Relaxed structures from a DFT study of the ligand transfer F* + BCl3 → Cl* + BFCl2, which hands Cl to a top In atom (originally bonded to 6 F; already with 1 Cl in place of as many F) on InF3(01-12)

They can include metastable forms and reference structures, such as a clean host or a free molecule. Learned potentials proposed many of the starting structures, and made any amorphous part.

A slab (BCl4F71In24), relaxed in r2SCAN+rVV10 with the first 24 atoms held:
100
Lattice="11.4597 0 0 5.7299 10.2496 0 0 0 27.5" pbc="T T F"
F 4.925 1.24 6.003
F 10.655 1.24 6.003
F 7.801 6.435 6
F 13.531 6.436 6
F 10.554 8.828 6.565
F 16.284 8.828 6.565
F 7.689 9.105 6.56
F 13.419 9.105 6.56
F 5.389 3.709 6.727
F 11.118 3.709 6.727
F 2.524 3.971 6.723
F 8.254 3.971 6.723
In 0.406 0.037 7.272
In 6.136 0.037 7.272
F 1.966 1.437 7.312
F 7.696 1.437 7.312
In 3.796 2.465 7.317
In 9.526 2.465 7.317
In 6.662 5.218 7.319
In 12.392 5.218 7.319
F 4.825 6.239 7.313
F 10.555 6.239 7.314
In 9 7.645 7.278
In 14.73 7.645 7.277
F 4.731 0.997 8.481
F 10.449 0.991 8.48
F 7.572 6.705 8.469
F 13.291 6.715 8.465
F 9.627 8.352 9.137
F 15.361 8.378 9.12
F 6.769 9.581 9.126
F 12.492 9.573 9.12
F 3.695 3.337 9.201
F 9.486 3.37 9.187
F 6.627 4.293 9.18
F 12.334 4.312 9.198
F 11.56 6.729 10.549
F 5.843 6.76 10.497
F 3.012 0.869 10.587
F 8.73 0.878 10.595
F 8.808 5.893 10.64
F 14.526 5.907 10.622
F 5.956 1.763 10.697
F 11.702 1.754 10.673
In 4.087 2.56 11.103
In 9.84 2.561 11.072
In 6.942 5.1 11.086
In 12.689 5.092 11.109
In 9.793 7.645 11.11
In 15.53 7.656 11.08
In 6.954 10.238 11.11
In 12.666 10.234 11.095
F 7.951 8.479 11.536
F 13.662 8.459 11.469
F 8.066 3.447 11.639
F 5.086 4.306 11.553
F 10.864 9.349 11.581
F 16.611 9.356 11.573
F 2.303 3.425 11.721
F 10.905 4.216 11.717
F 4.276 1.772 13.03
F 10.042 1.755 13.001
F 7.218 5.949 12.973
F 13.019 5.866 13.023
F 4.458 6.936 12.994
F 10.149 6.912 13.031
F 7.076 0.61 13.077
F 1.432 0.673 13.079
F 6.358 3.477 13.662
F 14.876 9.282 13.696
F 9.168 9.215 13.902
F 12.067 3.502 14.213
F 9.008 4.01 14.564
F 3.583 4.184 14.567
In 4.903 2.581 14.842
In 7.18 5.012 14.825
F 6.268 8.829 14.817
In 10.404 2.511 14.875
In 13.177 5.096 14.937
In 4.443 7.868 14.857
F 11.99 8.601 14.898
In 13.401 10.114 14.929
In 2.009 0.05 14.979
In 10.113 7.657 14.971
F 11.349 6.045 15.404
F 14.272 6.742 15.445
F 5.648 6.301 15.466
F 8.481 6.453 15.495
F 6.019 0.982 15.573
F 11.785 1.147 15.631
F 8.773 1.493 15.586
F 3.182 1.664 15.555
F 6.103 3.756 16.138
F 14.804 9.13 16.183
F 10.573 3.598 16.769
Cl 9.046 9.07 16.788
Cl 13.221 4.136 17.23
B 11.309 3.965 17.936
Cl 10.782 5.569 18.529
Cl 11.37 2.63 19.116

A slab (Cl2F70In24), relaxed in r2SCAN+rVV10 with the first 24 atoms held:
96
Lattice="11.4597 0 0 5.7299 10.2496 0 0 0 27.5" pbc="T T F"
F 4.925 1.24 6.003
F 10.655 1.24 6.003
F 7.801 6.435 6
F 13.531 6.436 6
F 10.554 8.828 6.565
F 16.284 8.828 6.565
F 7.689 9.105 6.56
F 13.419 9.105 6.56
F 5.389 3.709 6.727
F 11.118 3.709 6.727
F 2.524 3.971 6.723
F 8.254 3.971 6.723
In 0.406 0.037 7.272
In 6.136 0.037 7.272
F 1.966 1.437 7.312
F 7.696 1.437 7.312
In 3.796 2.465 7.317
In 9.526 2.465 7.317
In 6.662 5.218 7.319
In 12.392 5.218 7.319
F 4.825 6.239 7.313
F 10.555 6.239 7.314
In 9 7.645 7.278
In 14.73 7.645 7.277
F 4.719 0.987 8.481
F 10.461 0.997 8.483
F 7.56 6.717 8.464
F 13.288 6.718 8.462
F 9.627 8.372 9.126
F 15.355 8.378 9.122
F 6.771 9.607 9.142
F 12.498 9.574 9.118
F 3.714 3.341 9.195
F 9.455 3.326 9.21
F 6.619 4.301 9.183
F 12.345 4.295 9.184
F 11.569 6.749 10.509
F 5.838 6.769 10.509
F 3.002 0.867 10.633
F 8.75 0.862 10.629
F 8.791 5.91 10.621
F 14.517 5.906 10.605
F 5.964 1.761 10.677
F 11.683 1.752 10.752
In 4.1 2.562 11.093
In 9.82 2.562 11.127
In 6.937 5.109 11.087
In 12.676 5.095 11.089
In 9.8 7.647 11.085
In 15.515 7.649 11.082
In 6.944 10.231 11.142
In 12.668 10.233 11.091
F 7.957 8.474 11.533
F 13.652 8.455 11.481
F 5.092 4.305 11.57
F 10.838 4.292 11.612
F 10.867 9.35 11.582
F 16.603 9.337 11.583
F 2.322 3.445 11.68
F 8.044 3.458 11.673
F 4.296 1.812 13.03
F 7.219 5.918 12.99
F 12.977 5.87 13.007
F 4.389 6.855 12.985
F 10.181 6.881 12.991
F 7.113 0.664 13.05
F 9.975 1.867 13.108
F 1.365 0.615 13.152
F 6.35 3.485 13.715
F 14.91 9.248 13.697
F 12.084 3.406 13.789
F 9.178 9.209 13.841
F 6.237 8.658 14.691
F 12.029 8.674 14.748
F 3.421 4.043 14.804
In 4.896 2.551 14.879
F 9.089 4.084 14.87
In 7.193 5.015 14.861
In 13.001 4.957 14.869
In 4.352 7.748 14.858
In 10.169 7.697 14.896
In 13.463 10.176 14.89
In 10.55 2.615 14.967
In 7.728 10.129 14.995
F 8.446 6.559 15.387
F 3.224 1.502 15.525
F 5.592 6.225 15.502
F 11.391 6.171 15.474
F 14.213 6.523 15.466
F 6.076 0.994 15.595
F 8.838 1.537 15.573
F 6.109 3.737 16.172
F 11.847 3.8 16.217
F 14.712 9.015 16.168
Cl 11.659 0.858 16.364
Cl 9.174 9.001 16.79
